Relaxed structures: P63/mmc Ta2AlC(0001) on Pnma CoB(001)

2 cells of Ta2AlC(0001) on 1 of CoB(001), with [11-20] along [010]; the film is strained by −0.9% and −3.9% in the plane and +2.1% along its normal. The learned potential PET-MAD placed the film on the substrate, for up to three pairs of terminations. DFT then relaxed up to 6 Å on each side of the interface, with the rest of the substrate held and the rest of the film rigid, and the same atoms of each slab alone.

The interface (4 Al, 12 B, 4 C, 12 Co and 8 Ta atoms), relaxed in r2SCAN+rVV10:
40
Lattice="3.041 0 0 0 5.1057 0 0 0 38.4" pbc="T T F"
B 0.76 4.874 7.143
Co 2.28 3.602 7.152
B 2.279 0.347 7.752
Co 0.759 1.629 8.014
B 2.28 2.75 8.97
Co 0.76 4.141 9.022
Co 2.28 0.927 9.937
B 0.76 2.349 9.939
Co 2.281 3.474 10.918
B 0.76 4.94 10.898
B 2.281 0.166 11.864
Co 0.76 1.649 11.871
B 2.281 2.719 12.829
Co 0.76 4.201 12.822
Co 2.281 0.907 13.8
B 0.76 2.389 13.796
Co 2.281 3.472 14.775
B 0.76 4.92 14.795
B 2.281 0.156 15.724
Co 0.761 1.649 15.687
B 2.281 2.779 16.723
Co 0.761 4.198 16.83
Co 2.281 0.967 17.536
B 0.761 2.324 17.639
Ta 2.281 3.315 19.23
Ta 0.761 0.777 19.464
C 0.761 4.145 20.641
C 2.281 1.652 20.691
Ta 0.761 2.471 21.969
Ta 2.281 5.003 21.953
Al 0.761 0.737 24.214
Al 2.281 3.289 24.214
Ta 0.76 2.455 26.471
Ta 2.281 5.008 26.471
C 2.283 1.612 27.765
C 0.763 4.165 27.765
Ta 0.761 0.771 29.047
Ta 2.282 3.324 29.047
Al 0.761 2.478 31.291
Al 2.282 5.031 31.291

The slab of Pnma CoB(001) alone (12 B and 12 Co atoms), relaxed in r2SCAN+rVV10:
24
Lattice="3.041 0 0 0 5.1057 0 0 0 24" pbc="T T F"
Co 2.28 3.602 6.803
B 0.76 4.874 6.794
B 2.279 0.347 7.404
Co 0.759 1.629 7.666
B 2.28 2.75 8.621
Co 0.76 4.141 8.674
Co 2.28 0.927 9.589
B 0.76 2.349 9.59
Co 2.281 3.474 10.57
B 0.76 4.94 10.55
B 2.281 0.166 11.515
Co 0.76 1.649 11.523
B 2.281 2.719 12.481
Co 0.76 4.201 12.474
Co 2.281 0.914 13.444
B 0.76 2.386 13.454
Co 2.281 3.465 14.438
B 0.76 4.88 14.407
Co 0.76 1.565 15.343
B 2.281 0.206 15.377
Co 0.76 4.269 16.384
B 2.281 2.994 16.654
Co 2.281 1.106 17.184
B 0.76 2.406 17.217

The strained slab of P63/mmc Ta2AlC(0001) alone (4 Al, 4 C and 8 Ta atoms), relaxed in r2SCAN+rVV10:
16
Lattice="3.041 0 0 0 5.1057 0 0 0 25.6" pbc="T T F"
Ta 0.76 0.789 6.89
Ta 2.281 3.342 6.89
C 2.28 1.612 8.139
C 0.76 4.165 8.139
Ta 0.76 2.441 9.426
Ta 2.28 4.994 9.426
Al 0.759 0.728 11.69
Al 2.28 3.281 11.69
Ta 0.759 2.447 13.947
Ta 2.279 5 13.947
C 2.282 1.604 15.241
C 0.761 4.156 15.241
Ta 0.76 0.763 16.523
Ta 2.28 3.316 16.523
Al 0.76 2.47 18.767
Al 2.28 5.023 18.767

The interface (4 Al, 12 B, 4 C, 12 Co and 8 Ta atoms), relaxed in r2SCAN+rVV10:
40
Lattice="3.041 0 0 0 5.1057 0 0 0 38.4" pbc="T T F"
Co 2.278 1.039 7.133
B 0.76 2.393 7.149
Co 2.281 3.434 7.898
B 0.76 4.901 7.912
B 2.28 0.132 8.906
Co 0.759 1.615 8.992
B 2.281 2.729 9.9
Co 0.76 4.193 9.9
Co 2.28 0.907 10.872
B 0.761 2.384 10.868
Co 2.281 3.457 11.818
B 0.76 4.94 11.825
B 2.281 0.166 12.799
Co 0.76 1.649 12.806
B 2.281 2.717 13.754
Co 0.76 4.204 13.753
Co 2.281 0.923 14.753
B 0.76 2.383 14.752
B 0.76 4.978 15.649
Co 2.281 3.414 15.666
B 2.281 0.161 16.649
Co 0.761 1.617 16.872
Co 0.76 4.226 17.487
B 2.281 2.707 17.683
Ta 2.281 0.399 19.219
Ta 0.761 2.888 19.512
C 0.761 1.143 20.657
C 2.281 3.778 20.697
Ta 2.281 1.994 21.972
Ta 0.761 4.573 21.982
Al 2.281 0.287 24.231
Al 0.76 2.84 24.231
Ta 2.281 2.006 26.488
Ta 0.76 4.559 26.488
C 0.763 1.163 27.782
C 2.283 3.715 27.782
Ta 2.281 0.322 29.063
Ta 0.761 2.874 29.063
Al 2.281 2.029 31.308
Al 0.761 4.582 31.308

The slab of Pnma CoB(001) alone (12 B and 12 Co atoms), relaxed in r2SCAN+rVV10:
24
Lattice="3.041 0 0 0 5.1057 0 0 0 24" pbc="T T F"
Co 2.278 1.039 6.819
B 0.76 2.393 6.835
Co 2.281 3.434 7.584
B 0.76 4.901 7.598
B 2.28 0.132 8.592
Co 0.759 1.615 8.678
B 2.281 2.729 9.585
Co 0.76 4.193 9.586
Co 2.28 0.907 10.558
B 0.761 2.384 10.554
Co 2.281 3.457 11.504
B 0.76 4.94 11.511
B 2.281 0.166 12.485
Co 0.76 1.649 12.492
B 2.281 2.72 13.445
Co 0.76 4.205 13.433
Co 2.281 0.903 14.444
B 0.76 2.382 14.418
Co 2.281 3.497 15.325
B 0.76 4.976 15.42
B 2.281 0.223 16.439
Co 0.76 1.691 16.392
B 2.281 2.69 17.139
Co 0.76 4.078 17.199
